Relaxed structures from a DFT study of an O vacancy near the interface of monoclinic HfO2(001) on amorphous SiO2

They can include metastable forms and reference structures, such as a clean host or a free molecule. Learned potentials proposed many of the starting structures, and made any amorphous part.

A reaction's end (H2Hf50O177Si39, charge +2), relaxed in r2SCAN:
268
Lattice="11.4649 0 0 0.1224 11.5557 0 0 0 26.6217" pbc="T T T"
O 0.522 4.085 0.041
O 10.466 1.846 0.096
O 2.866 8.65 0.069
O 7.937 8.847 0.124
O 3.424 11.327 0.077
O 1.179 6.735 0.208
O 6.132 4.175 0.313
O 2.769 2.299 0.517
O 9.637 5.292 0.542
O 0.573 9.307 0.488
O 7.439 0.273 0.617
O 5.449 7.056 0.749
Hf 5.669 11.419 0.664
Hf 3.537 6.777 0.89
Hf 9.988 9.008 0.955
Hf 0.763 2.25 1.198
Hf 7.747 4.496 1.237
Hf 9.12 0.783 1.383
Hf 4.699 3.202 1.371
Hf 2.359 10.114 1.498
Hf 0.125 5.581 1.568
Hf 6.818 8.013 1.67
O 1.163 0.319 1.76
O 8.287 2.679 1.823
O 3.596 4.92 1.751
O 10.624 7.355 2.011
O 5.88 9.774 1.952
O 5.46 1.461 2.376
O 10.142 10.697 2.412
O 0.909 3.779 2.539
O 7.731 6.183 2.466
O 3.257 8.36 2.546
O 10.804 1.753 2.738
O 8.614 8.681 2.744
O 3.813 10.983 2.748
O 6.298 4.035 2.831
O 1.643 6.277 2.842
O 3.543 2.874 3.232
O 10.314 5.109 3.234
O 8.096 0.51 3.292
O 1.244 9.745 3.273
O 5.876 7.603 3.504
Hf 0.239 0.026 3.645
Hf 7.149 2.298 3.664
Hf 2.614 4.637 3.696
Hf 9.49 6.95 3.699
Hf 4.702 9.336 3.668
Hf 3.968 1.072 4.006
Hf 1.726 7.931 4.128
Hf 8.784 10.31 4.074
Hf 10.87 3.35 4.152
Hf 6.314 5.692 4.171
O 1.953 0.802 4.402
O 8.859 3.01 4.507
O 4.327 5.4 4.492
O 11.197 7.571 4.579
O 6.69 9.783 4.572
H 6.851 8.839 4.733
O 5.899 1.239 5.038
O 10.568 10.551 5.048
O 1.318 3.635 5.101
O 8.222 5.899 5.133
O 3.615 8.254 5.142
O 11.164 1.46 5.341
O 4.422 10.713 5.301
O 6.594 3.762 5.382
O 2.061 6.083 5.427
O 8.905 8.375 5.394
O 3.627 2.046 5.897
O 1.354 8.966 5.94
O 8.264 11.235 5.937
O 10.501 4.366 5.969
O 5.974 6.682 6.043
Hf 1.604 1.744 6.291
Hf 8.489 4.011 6.345
Hf 6.253 11.103 6.308
Hf 3.923 6.37 6.381
Hf 10.844 8.602 6.369
Hf 9.913 0.408 6.729
Hf 5.309 2.795 6.745
Hf 3.102 9.646 6.737
Hf 0.777 5.055 6.799
Hf 7.768 7.236 6.826
O 2.188 11.45 7.038
O 8.968 2.208 7.128
H 6.76 9.072 7.1
O 4.396 4.565 7.159
O 11.313 6.85 7.247
O 6.214 1.077 7.665
O 1.67 3.35 7.711
O 10.888 10.261 7.65
O 8.6 5.615 7.778
O 4.043 7.971 7.752
O 0.115 1.276 7.941
O 4.923 10.477 7.884
O 7.031 3.622 8.007
O 2.459 5.928 8.049
O 9.335 8.179 8.031
O 8.84 0.08 8.522
O 2.045 9.299 8.509
O 4.284 2.441 8.552
O 11.177 4.705 8.638
O 6.694 7.044 8.664
Hf 7.934 1.875 8.934
Hf 1.103 11.112 8.888
Hf 3.325 4.222 9.006
Hf 5.641 8.767 9.001
Hf 10.251 6.505 9.106
Hf 4.707 0.605 9.309
Hf 0.177 2.888 9.391
Hf 9.397 9.821 9.371
Hf 7.104 5.193 9.481
Hf 2.497 7.552 9.486
O 7.378 9.567 9.638
O 2.727 0.238 9.662
O 9.652 2.436 9.869
O 5.103 4.883 9.879
O 0.546 7.092 9.938
O 11.284 10.129 10.204
O 6.6 0.838 10.253
O 2.041 3.174 10.309
O 8.981 5.377 10.412
O 4.454 7.728 10.395
O 0.477 0.986 10.54
O 5.126 10.224 10.512
O 7.348 3.29 10.553
O 2.848 5.605 10.66
O 9.706 7.926 10.717
O 4.33 1.609 11.071
O 2.13 8.826 11.125
O 8.976 10.934 11.127
O 11.267 3.848 11.272
Hf 2.317 1.204 11.549
O 6.723 6.085 11.519
Hf 9.232 3.609 11.626
Hf 7.06 10.465 11.591
Hf 4.716 5.886 11.684
Hf 0.127 8.24 11.741
Hf 6.142 2.185 11.823
Hf 10.762 11.528 11.841
Hf 3.873 9.458 11.94
Hf 1.56 4.584 12.071
O 7.49 8.731 12.289
Hf 8.417 7.018 12.392
O 3.044 11.137 12.351
O 5.011 3.842 12.511
O 1.475 6.862 12.593
O 10.992 9.824 12.709
O 9.648 1.65 12.793
O 7.231 0.653 12.874
O 2.549 2.874 12.855
O 4.025 7.674 13.004
O 0.719 0.649 13.127
O 7.618 3.056 13.066
O 9.352 4.933 13.103
O 5.479 10.499 13.086
O 10.489 7.058 13.165
O 3.287 5.371 13.308
O 4.791 1.575 13.605
Si 4.001 3.077 13.575
Si 2.724 6.871 13.624
Si 8.264 1.687 13.668
O 0.468 4.766 13.672
Si 10.585 5.58 13.963
Si 5.051 0.027 14.262
O 8.078 6.955 14.347
O 1.61 9.823 14.257
Si 0.86 11.3 14.469
O 10.809 11.055 15.035
O 3.872 3.476 15.084
O 2.307 7.414 15.086
O 3.947 10.993 15.086
O 8.224 1.657 15.285
O 6.162 0.241 15.394
Si 1.601 8.808 15.546
O 8.952 9.155 15.493
O 10.399 5.4 15.554
O 1.565 0.434 15.694
Si 8.231 7.706 15.76
O 11.508 8.658 15.923
Si 10.341 9.805 15.98
Si 6.904 1.384 16.254
Si 2.923 11.128 16.32
O 6.017 2.744 16.413
O 6.767 7.878 16.39
Si 4.622 3.586 16.505
O 4.789 5.171 16.746
O 2.421 9.617 16.698
O 9.057 6.963 16.968
Si 10.263 5.895 17.093
O 10.207 10.353 17.473
O 3.454 0.341 17.563
O 3.569 2.989 17.559
O 0.179 6.594 17.565
O 4.582 7.717 17.647
O 7.202 0.79 17.721
Si 6.091 8.325 17.776
Si 4.219 6.153 17.915
O 6.327 9.912 17.862
O 2.64 5.988 18.107
O 10.007 4.738 18.238
Si 3.102 1.699 18.395
O 1.523 1.702 18.696
Si 7.035 11.081 18.73
Si 1.23 6.377 18.771
Si 10.068 10.592 19.054
O 5.006 5.655 19.236
O 6.679 7.692 19.164
O 10.756 0.374 19.435
O 8.475 10.69 19.38
O 1.378 7.725 19.632
O 3.99 1.724 19.726
Si 10.724 4.399 19.691
O 0.673 5.192 19.717
Si 0.392 1.477 19.841
O 10.767 9.373 19.867
O 5.946 11.365 19.888
O 11.023 2.844 19.962
Si 6.169 6.431 20.038
O 7.41 5.456 20.329
Si 0.739 8.927 20.474
O 1.821 10.144 20.458
Si 4.828 0.77 20.713
O 9.824 4.869 20.958
O 1.183 1.021 21.208
O 5.856 1.685 21.548
O 5.484 6.819 21.471
Si 8.349 5.008 21.564
Si 2.191 11.255 21.593
O 3.8 11.547 21.59
O 5.239 4.179 21.971
O 0.525 8.495 22.031
O 7.769 3.586 22.156
Si 6.268 2.992 22.372
Si 5.039 5.687 22.536
O 8.3 6.171 22.725
O 1.689 10.623 23.033
O 3.538 5.799 23.068
Si 0.729 9.335 23.391
O 6.071 2.497 23.92
O 5.976 5.82 23.857
Si 7.373 6.579 24.002
O 10.763 9.795 23.982
O 10.105 0.695 24.329
O 7.106 8.146 24.278
O 11.214 2.988 24.402
O 1.695 4.684 24.352
Si 3.213 5.165 24.524
O 8.257 10.412 24.516
O 3.527 1.433 24.582
O 1.32 8.384 24.57
O 10.688 5.5 24.759
Si 9.789 10.761 24.803
Si 4.806 2.435 24.892
O 4.12 3.886 24.961
Si 0.317 4.359 25.044
Si 11.067 1.617 25.19
O 8.109 6.007 25.347
Si 7.259 9.399 25.296
O 1.107 1.092 25.677
O 3.45 6.23 25.667
Si 9.66 6.197 25.779
O 5.924 10.17 25.75
Si 2.745 1.103 25.961
O 10.122 7.707 26.018
Si 1.369 8.21 26.161
O 5.205 1.829 26.376
O 9.953 10.774 26.435

A reaction's end (H2Hf50O177Si39, charge +2), relaxed in r2SCAN:
268
Lattice="11.4649 0 0 0.1224 11.5557 0 0 0 26.6217" pbc="T T T"
O 0.524 4.078 0.046
O 10.465 1.839 0.108
O 2.873 8.647 0.081
O 7.937 8.842 0.121
O 3.423 11.322 0.086
O 1.175 6.735 0.211
O 6.137 4.163 0.309
O 2.771 2.294 0.522
O 9.638 5.292 0.535
O 0.58 9.307 0.506
O 7.433 0.254 0.648
O 5.471 7.028 0.719
Hf 5.66 11.4 0.674
Hf 3.562 6.787 0.901
Hf 9.99 9.014 0.965
Hf 0.765 2.233 1.206
Hf 7.751 4.491 1.232
Hf 9.116 0.774 1.4
Hf 4.701 3.197 1.369
Hf 2.385 10.1 1.53
Hf 0.127 5.58 1.564
Hf 6.823 7.99 1.668
O 1.165 0.309 1.779
O 8.283 2.679 1.828
O 3.604 4.922 1.76
O 5.869 9.735 1.92
O 10.624 7.351 2.01
O 5.461 1.468 2.384
O 10.118 10.687 2.422
O 0.904 3.772 2.541
O 7.744 6.165 2.469
O 3.273 8.355 2.563
O 10.798 1.748 2.744
O 8.606 8.665 2.742
O 6.289 4.039 2.829
O 1.641 6.271 2.844
O 3.85 10.971 2.758
O 3.522 2.861 3.224
O 10.313 5.106 3.233
O 8.117 0.537 3.32
O 1.237 9.737 3.28
O 5.856 7.559 3.48
Hf 0.316 11.554 3.646
Hf 7.137 2.297 3.661
Hf 2.609 4.627 3.684
Hf 9.492 6.956 3.692
Hf 4.814 9.338 3.723
Hf 3.945 1.061 3.999
Hf 10.856 3.349 4.142
Hf 1.761 7.932 4.112
Hf 8.655 10.281 4.107
Hf 6.31 5.691 4.162
O 1.924 0.797 4.403
O 8.848 3.029 4.511
O 4.321 5.38 4.502
O 6.639 9.958 4.531
O 11.213 7.561 4.574
O 5.866 1.27 5.053
O 1.301 3.629 5.104
O 8.213 5.905 5.133
O 10.527 10.534 5.073
O 3.636 8.238 5.162
O 11.138 1.451 5.347
O 4.335 10.728 5.323
O 6.587 3.759 5.39
O 2.054 6.073 5.428
O 8.922 8.364 5.399
O 3.603 2.049 5.902
O 1.358 8.975 5.931
O 10.491 4.373 5.971
O 8.257 11.227 5.997
O 5.964 6.639 6.077
Hf 6.229 11.068 6.218
Hf 1.589 1.745 6.272
Hf 8.479 4.026 6.334
Hf 10.847 8.609 6.331
Hf 3.917 6.345 6.364
Hf 9.907 0.398 6.722
Hf 5.306 2.769 6.729
Hf 3.095 9.649 6.72
Hf 0.768 5.053 6.782
Hf 7.745 7.276 6.778
O 2.178 11.452 7.047
O 8.965 2.208 7.13
H 6.702 9.037 7.081
O 4.376 4.542 7.159
O 11.311 6.853 7.245
O 6.221 1.062 7.676
O 1.658 3.356 7.717
O 10.911 10.256 7.684
O 8.574 5.647 7.777
O 4.039 7.957 7.763
O 0.113 1.28 7.949
O 4.912 10.468 7.884
O 7.032 3.633 8.009
O 9.341 8.2 8.024
O 2.45 5.928 8.054
O 2.056 9.297 8.523
O 8.852 0.067 8.56
O 4.278 2.431 8.553
O 11.158 4.704 8.636
O 6.734 7.107 8.723
Hf 7.94 1.891 8.912
Hf 1.138 11.131 8.876
Hf 3.315 4.214 8.992
Hf 5.55 8.715 8.963
H 7.395 10.648 8.992
Hf 10.241 6.499 9.069
Hf 4.715 0.607 9.285
Hf 0.177 2.888 9.383
O 7.379 9.777 9.433
Hf 9.562 9.786 9.368
Hf 7.095 5.202 9.466
Hf 2.465 7.538 9.484
O 2.748 0.231 9.671
O 9.649 2.445 9.874
O 5.096 4.897 9.862
O 0.527 7.095 9.947
O 11.357 10.126 10.234
O 6.62 0.811 10.26
O 2.038 3.159 10.313
O 8.969 5.408 10.427
O 4.428 7.71 10.393
O 0.482 0.985 10.544
O 7.343 3.29 10.544
O 5.172 10.187 10.51
O 2.835 5.588 10.666
O 9.709 7.97 10.683
O 4.35 1.6 11.067
O 2.142 8.809 11.148
O 8.995 10.883 11.124
O 11.258 3.857 11.268
Hf 2.331 1.191 11.546
O 6.711 6.038 11.531
Hf 9.23 3.619 11.617
Hf 7.054 10.513 11.616
Hf 4.705 5.867 11.685
Hf 6.147 2.193 11.819
Hf 0.146 8.241 11.754
Hf 3.893 9.435 11.937
Hf 10.767 11.536 11.856
O 7.399 8.68 12.04
Hf 1.558 4.568 12.07
Hf 8.409 7.008 12.331
O 3.082 11.125 12.348
O 5.006 3.828 12.514
O 1.475 6.856 12.611
O 10.989 9.825 12.717
O 9.656 1.653 12.804
O 7.249 0.654 12.885
O 2.55 2.859 12.855
O 4.034 7.657 13.009
O 0.743 0.64 13.119
O 7.62 3.056 13.065
O 9.324 4.945 13.104
O 10.482 7.05 13.123
O 5.512 10.488 13.104
O 3.282 5.357 13.316
O 4.792 1.559 13.605
Si 3.998 3.06 13.579
Si 2.729 6.861 13.634
Si 8.274 1.698 13.681
O 0.449 4.752 13.661
Si 10.576 5.582 13.945
Si 5.058 0.02 14.275
O 8.062 7.063 14.281
O 1.62 9.82 14.254
Si 0.883 11.302 14.468
O 10.83 11.078 15.036
O 3.864 3.452 15.088
O 2.31 7.413 15.093
O 3.967 10.955 15.095
O 8.226 1.672 15.296
O 6.169 0.25 15.399
O 10.398 5.428 15.537
Si 1.598 8.807 15.546
O 8.946 9.211 15.493
O 1.598 0.441 15.68
Si 8.224 7.755 15.729
O 11.498 8.666 15.902
Si 10.35 9.831 15.983
Si 6.904 1.394 16.267
Si 2.937 11.119 16.324
O 6.014 2.752 16.42
O 6.761 7.901 16.368
Si 4.612 3.584 16.509
O 4.769 5.173 16.73
O 2.408 9.618 16.703
O 9.052 6.994 16.922
Si 10.258 5.926 17.077
O 10.239 10.376 17.477
O 3.473 0.338 17.559
O 3.562 2.987 17.565
O 0.169 6.627 17.558
O 4.578 7.72 17.626
O 7.199 0.794 17.73
Si 6.087 8.329 17.764
Si 4.208 6.158 17.902
O 6.318 9.916 17.859
O 2.628 6 18.093
O 9.996 4.768 18.219
Si 3.103 1.69 18.397
O 1.522 1.671 18.687
Si 7.03 11.078 18.734
Si 1.223 6.401 18.763
O 6.671 7.687 19.149
Si 10.072 10.595 19.062
O 4.997 5.656 19.219
O 8.474 10.676 19.366
O 10.741 0.382 19.466
O 1.389 7.745 19.626
O 3.991 1.719 19.725
Si 10.715 4.415 19.672
O 0.658 5.217 19.705
Si 0.391 1.483 19.842
O 11.032 2.86 19.921
O 10.77 9.373 19.868
O 5.946 11.359 19.895
Si 6.157 6.429 20.03
O 7.399 5.455 20.32
Si 0.746 8.938 20.48
O 1.817 10.165 20.46
Si 4.829 0.771 20.719
O 9.812 4.866 20.941
O 1.185 1.043 21.211
O 5.863 1.691 21.54
O 5.467 6.815 21.459
O 3.676 0.001 21.598
Si 8.34 5.013 21.557
Si 2.187 11.271 21.601
O 5.233 4.179 21.972
O 0.541 8.501 22.035
O 7.763 3.594 22.157
Si 6.264 2.995 22.376
Si 5.034 5.688 22.538
O 8.299 6.184 22.708
O 1.684 10.636 23.036
O 3.538 5.799 23.08
Si 0.732 9.341 23.4
O 5.984 5.824 23.847
O 6.067 2.489 23.918
Si 7.379 6.587 23.994
O 10.759 9.792 23.976
O 10.11 0.691 24.333
O 7.106 8.152 24.271
O 11.203 2.986 24.412
O 1.703 4.656 24.356
Si 3.214 5.159 24.536
O 8.258 10.414 24.517
O 3.524 1.432 24.587
O 1.327 8.4 24.582
O 10.705 5.507 24.76
Si 9.791 10.758 24.806
Si 4.807 2.428 24.899
O 4.131 3.885 24.969
Si 0.32 4.354 25.051
Si 11.064 1.614 25.201
O 8.122 6.009 25.33
Si 7.26 9.4 25.298
O 1.106 1.092 25.687
O 3.438 6.224 25.68
O 5.925 10.177 25.742
Si 9.669 6.204 25.775
Si 2.746 1.098 25.969
O 10.127 7.713 26.019
Si 1.373 8.214 26.175
O 5.207 1.82 26.379
O 9.955 10.77 26.436

A reaction's end (H2Hf50O177Si39, charge +2), relaxed in r2SCAN:
268
Lattice="11.4649 0 0 0.1224 11.5557 0 0 0 26.6217" pbc="T T T"
O 0.528 4.085 0.041
O 10.465 1.847 0.101
O 2.877 8.66 0.076
O 7.955 8.858 0.13
O 3.426 11.332 0.081
O 1.186 6.743 0.214
O 6.135 4.184 0.297
O 2.771 2.305 0.513
O 9.652 5.301 0.541
O 0.584 9.316 0.503
O 7.433 0.286 0.62
O 5.492 7.077 0.684
Hf 5.663 11.422 0.684
Hf 3.589 6.811 0.885
Hf 9.999 9.024 0.964
Hf 0.765 2.242 1.2
Hf 7.753 4.513 1.215
Hf 9.116 0.779 1.386
Hf 4.696 3.219 1.351
Hf 2.386 10.112 1.525
Hf 0.144 5.585 1.563
Hf 6.837 8.01 1.673
O 1.167 0.319 1.775
O 8.286 2.696 1.814
O 3.622 4.958 1.763
O 10.636 7.36 2.008
O 5.934 9.781 1.971
O 5.457 1.492 2.361
O 10.115 10.7 2.415
O 0.92 3.779 2.537
O 7.752 6.183 2.463
O 3.284 8.374 2.564
O 10.797 1.757 2.736
O 3.865 10.986 2.733
O 6.297 4.062 2.815
O 8.619 8.672 2.753
O 1.642 6.283 2.86
O 3.522 2.889 3.205
O 10.33 5.109 3.235
O 8.081 0.524 3.301
O 1.243 9.751 3.281
O 5.836 7.561 3.452
Hf 0.188 0.006 3.64
Hf 7.15 2.325 3.626
Hf 2.622 4.653 3.693
Hf 9.52 6.96 3.687
Hf 4.82 9.358 3.725
Hf 3.921 1.088 3.972
Hf 10.88 3.352 4.14
Hf 1.775 7.949 4.119
Hf 8.645 10.285 4.11
Hf 6.317 5.71 4.154
O 1.921 0.817 4.389
O 8.866 3.003 4.497
O 4.342 5.383 4.524
O 11.234 7.572 4.57
O 6.635 9.893 4.639
O 5.851 1.325 5.006
O 1.318 3.647 5.101
O 8.246 5.857 5.117
O 10.505 10.535 5.054
O 3.66 8.263 5.172
O 11.151 1.447 5.344
O 4.322 10.78 5.299
O 6.602 3.771 5.381
O 2.081 6.095 5.443
O 8.939 8.326 5.405
O 3.608 2.071 5.89
O 1.378 8.982 5.936
O 10.508 4.35 5.974
O 6.007 6.721 6.043
O 8.239 11.249 5.987
Hf 6.201 11.229 6.164
Hf 1.598 1.742 6.281
Hf 8.5 3.963 6.327
Hf 10.866 8.606 6.343
Hf 3.937 6.384 6.383
Hf 9.918 0.386 6.723
Hf 5.291 2.832 6.738
H 6.833 9.056 6.741
Hf 3.121 9.656 6.739
Hf 0.781 5.058 6.791
Hf 7.854 7.12 6.765
O 8.964 2.183 7.128
O 2.201 11.456 7.054
O 4.408 4.594 7.192
O 11.304 6.851 7.248
H 7.307 9.265 7.305
O 6.194 1.122 7.656
O 1.664 3.354 7.711
O 10.899 10.246 7.658
O 8.636 5.568 7.772
O 4.061 7.961 7.787
O 5.033 10.402 7.834
O 0.114 1.271 7.941
O 7.03 3.629 8.006
O 9.311 8.17 8.02
O 2.449 5.934 8.062
O 8.859 0.073 8.541
O 4.259 2.44 8.55
O 2.058 9.292 8.519
O 11.185 4.71 8.647
O 6.709 7.054 8.625
Hf 7.925 1.861 8.921
Hf 1.103 11.107 8.886
Hf 3.308 4.221 9.012
Hf 10.249 6.497 9.104
Hf 5.587 8.711 9.084
Hf 4.713 0.598 9.278
Hf 0.169 2.883 9.383
Hf 9.403 9.807 9.373
Hf 7.086 5.186 9.476
Hf 2.471 7.543 9.498
O 7.36 9.566 9.569
O 2.739 0.213 9.659
O 9.643 2.438 9.862
O 5.093 4.882 9.89
O 0.535 7.09 9.948
O 6.594 0.816 10.243
O 11.287 10.119 10.211
O 2.029 3.162 10.312
O 8.963 5.377 10.409
O 4.434 7.705 10.44
O 0.478 0.974 10.532
O 7.335 3.278 10.544
O 5.103 10.206 10.524
O 2.838 5.59 10.677
O 9.701 7.923 10.716
O 4.333 1.596 11.048
O 2.122 8.819 11.146
O 8.966 10.903 11.127
O 11.254 3.842 11.271
Hf 2.32 1.193 11.533
O 6.709 6.068 11.522
Hf 9.221 3.603 11.618
Hf 7.046 10.463 11.573
Hf 4.703 5.857 11.71
Hf 6.135 2.174 11.814
Hf 0.118 8.235 11.755
Hf 10.756 11.519 11.835
Hf 3.858 9.451 11.976
Hf 1.547 4.567 12.079
O 7.446 8.704 12.225
Hf 8.407 7.008 12.381
O 3.051 11.142 12.369
O 5 3.823 12.518
O 1.464 6.847 12.603
O 10.974 9.819 12.716
O 9.639 1.641 12.782
O 7.226 0.642 12.863
O 2.543 2.854 12.852
O 4.013 7.658 13.028
O 0.712 0.633 13.113
O 7.609 3.046 13.058
O 9.333 4.93 13.1
O 5.488 10.484 13.089
O 10.48 7.048 13.162
O 3.271 5.352 13.325
O 4.783 1.554 13.596
Si 3.991 3.051 13.579
Si 2.71 6.854 13.639
Si 8.257 1.678 13.661
O 0.448 4.748 13.674
Si 10.569 5.57 13.963
Si 5.052 0.012 14.264
O 8.073 6.98 14.336
O 1.605 9.806 14.251
Si 0.862 11.291 14.459
O 10.814 11.058 15.038
O 3.86 3.445 15.089
O 2.287 7.399 15.1
O 3.957 10.957 15.087
O 8.219 1.653 15.277
O 6.159 0.241 15.393
Si 1.588 8.8 15.55
O 8.943 9.173 15.497
O 10.385 5.397 15.554
O 1.58 0.431 15.669
Si 8.23 7.719 15.757
O 11.494 8.658 15.922
Si 10.337 9.813 15.986
Si 6.902 1.384 16.254
Si 2.925 11.119 16.314
O 6.015 2.744 16.412
O 6.766 7.878 16.389
Si 4.615 3.58 16.506
O 4.773 5.169 16.731
O 2.407 9.615 16.698
O 9.062 6.976 16.96
Si 10.262 5.9 17.093
O 10.214 10.363 17.479
O 3.456 0.342 17.551
O 3.567 2.99 17.568
O 0.184 6.591 17.557
O 4.58 7.715 17.641
O 7.201 0.789 17.72
Si 6.089 8.326 17.775
Si 4.22 6.149 17.91
O 6.322 9.913 17.858
O 2.642 5.988 18.115
O 10.002 4.749 18.242
Si 3.097 1.692 18.393
O 1.517 1.688 18.687
Si 7.031 11.079 18.73
Si 1.23 6.382 18.771
Si 10.066 10.595 19.061
O 5.022 5.647 19.22
O 6.677 7.696 19.163
O 10.747 0.379 19.449
O 8.471 10.686 19.377
O 1.375 7.734 19.627
O 3.981 1.714 19.725
Si 10.722 4.406 19.693
O 0.669 5.201 19.719
Si 0.391 1.479 19.843
O 10.766 9.376 19.873
O 5.943 11.362 19.887
O 11.028 2.851 19.956
Si 6.17 6.431 20.037
O 7.415 5.465 20.334
Si 0.741 8.931 20.479
O 1.821 10.151 20.46
Si 4.827 0.769 20.714
O 9.825 4.871 20.963
O 1.187 1.029 21.207
O 5.859 1.692 21.536
O 5.476 6.818 21.464
Si 8.351 5.014 21.571
Si 2.191 11.26 21.597
O 3.802 11.549 21.596
O 5.239 4.184 21.971
O 0.534 8.497 22.036
O 7.768 3.591 22.157
Si 6.267 2.995 22.369
Si 5.041 5.691 22.539
O 8.304 6.178 22.732
O 1.686 10.63 23.035
O 3.541 5.803 23.074
Si 0.729 9.34 23.397
O 6.067 2.492 23.912
O 5.983 5.826 23.855
Si 7.379 6.585 24.011
O 10.758 9.797 23.977
O 10.108 0.698 24.328
O 7.11 8.151 24.29
O 11.208 2.992 24.406
O 1.7 4.676 24.351
Si 3.214 5.167 24.529
O 8.254 10.42 24.52
O 3.523 1.436 24.578
O 1.324 8.4 24.581
O 10.7 5.51 24.758
Si 9.788 10.765 24.803
Si 4.805 2.433 24.889
O 4.125 3.888 24.962
Si 0.32 4.361 25.046
Si 11.065 1.62 25.194
Si 7.262 9.405 25.309
O 8.12 6.01 25.353
O 1.106 1.097 25.683
O 3.446 6.231 25.673
Si 9.675 6.211 25.781
O 5.926 10.171 25.77
Si 2.746 1.105 25.961
O 10.134 7.719 26.019
Si 1.376 8.22 26.174
O 5.205 1.831 26.37
O 9.958 10.78 26.433
